Relaxed crystal structures

CsRbMoO4 (P3m1), relaxed in r2SCAN:
{"group": "P3m1", "cell": {"a": 6.522, "c": 8.441}, "sites": [["Cs", "1a", 0, 0, 0], ["Cs", "1b", "1/3", "2/3", 0.3368], ["Rb", "1a", 0, 0, 0.5], ["Rb", "1c", "2/3", "1/3", 0.6799], ["Mo", "1b", "1/3", "2/3", 0.7904], ["Mo", "1c", "2/3", "1/3", 0.2084], ["O", "1b", "1/3", "2/3", 0.9983], ["O", "1c", "2/3", "1/3", 0], ["O", "3d", 0.1863, 0.8137, 0.7162], ["O", "3d", 0.8134, 0.1866, 0.2832]]}

CsRbMoO4 (P-3m1), relaxed in r2SCAN:
{"group": "P-3m1", "cell": {"a": 6.473, "c": 8.421}, "sites": [["Rb", "1a", 0, 0, 0], ["Rb", "1b", 0, 0, 0.5], ["Cs", "2d", "1/3", "2/3", 0.3411], ["Mo", "2d", "1/3", "2/3", 0.7997], ["O", "2d", "1/3", "2/3", 0.0078], ["O", "6i", 0.1852, 0.8148, 0.725]]}

CsRbMg2H6 (Fm-3m), relaxed in r2SCAN:
{"group": "Fm-3m", "cell": {"a": 8.349}, "sites": [["Cs", "4a", 0, 0, 0], ["Rb", "4b", 0.5, 0.5, 0.5], ["Mg", "8c", 0.25, 0.25, 0.25], ["H", "24d", 0, 0.25, 0.25]]}

CsRbSeO4 (P-3m1), relaxed in r2SCAN:
{"group": "P-3m1", "cell": {"a": 6.383, "c": 8.243}, "sites": [["Rb", "1a", 0, 0, 0], ["Rb", "1b", 0, 0, 0.5], ["Cs", "2d", "1/3", "2/3", 0.3318], ["Se", "2d", "1/3", "2/3", 0.7892], ["O", "2d", "1/3", "2/3", 0.9869], ["O", "6i", 0.1933, 0.8067, 0.7173]]}

CsRbSeO4 (P3m1), relaxed in r2SCAN:
{"group": "P3m1", "cell": {"a": 6.413, "c": 8.245}, "sites": [["Cs", "1a", 0, 0, 0], ["Cs", "1b", "1/3", "2/3", 0.3274], ["Rb", "1a", 0, 0, 0.4993], ["Rb", "1c", "2/3", "1/3", 0.687], ["Se", "1b", "1/3", "2/3", 0.7797], ["Se", "1c", "2/3", "1/3", 0.2187], ["O", "1b", "1/3", "2/3", 0.9777], ["O", "1c", "2/3", "1/3", 0.0204], ["O", "3d", 0.1941, 0.8059, 0.7078], ["O", "3d", 0.8057, 0.1943, 0.2906]]}

CsRbSeO4 (P-3m1), relaxed in r2SCAN:
{"group": "P-3m1", "cell": {"a": 6.238, "c": 9.267}, "sites": [["Cs", "1a", 0, 0, 0], ["Cs", "1b", 0, 0, 0.5], ["Rb", "2d", "1/3", "2/3", 0.2598], ["Se", "2d", "1/3", "2/3", 0.7929], ["O", "2d", "1/3", "2/3", 0.9698], ["O", "6i", 0.1896, 0.8104, 0.7316]]}

CsRb2VO4 (I-42m), relaxed in r2SCAN:
{"group": "I-42m", "cell": {"a": 6.738, "c": 7.683}, "sites": [["V", "2a", 0, 0, 0], ["Cs", "2b", 0, 0, 0.5], ["Rb", "4d", 0, 0.5, 0.25], ["O", "8i", 0.1482, 0.1482, 0.1277]]}

CsRbWO4 (P-3m1), relaxed in r2SCAN:
{"group": "P-3m1", "cell": {"a": 6.48, "c": 9.026}, "sites": [["Cs", "1a", 0, 0, 0], ["Cs", "1b", 0, 0, 0.5], ["Rb", "2d", "1/3", "2/3", 0.293], ["W", "2d", "1/3", "2/3", 0.8019], ["O", "2d", "1/3", "2/3", 0.9984], ["O", "6i", 0.1844, 0.8156, 0.7331]]}

CsRbSeO4 (C2/m), relaxed in r2SCAN:
{"group": "C2/m", "cell": {"a": 13.109, "b": 6.19, "c": 8.257, "beta": 120.81}, "sites": [["Rb", "4i", 0.5359, 0, 0.2473], ["Cs", "4i", 0.8598, 0, 0.2571], ["Se", "4i", 0.1879, 0, 0.2225], ["O", "4i", 0.3353, 0, 0.3442], ["O", "4i", 0.1344, 0, 0.365], ["O", "8j", 0.1431, 0.2186, 0.089]]}

CsRbSeO4 (Cmcm), relaxed in r2SCAN:
{"group": "Cmcm", "cell": {"a": 6.39, "b": 10.985, "c": 8.64}, "sites": [["Cs", "4c", 0, 0.3149, 0.25], ["Rb", "4a", 0, 0, 0], ["Se", "4c", 0, 0.6592, 0.25], ["O", "8f", 0, 0.2532, 0.5955], ["O", "8g", 0.2108, 0.5714, 0.25]]}
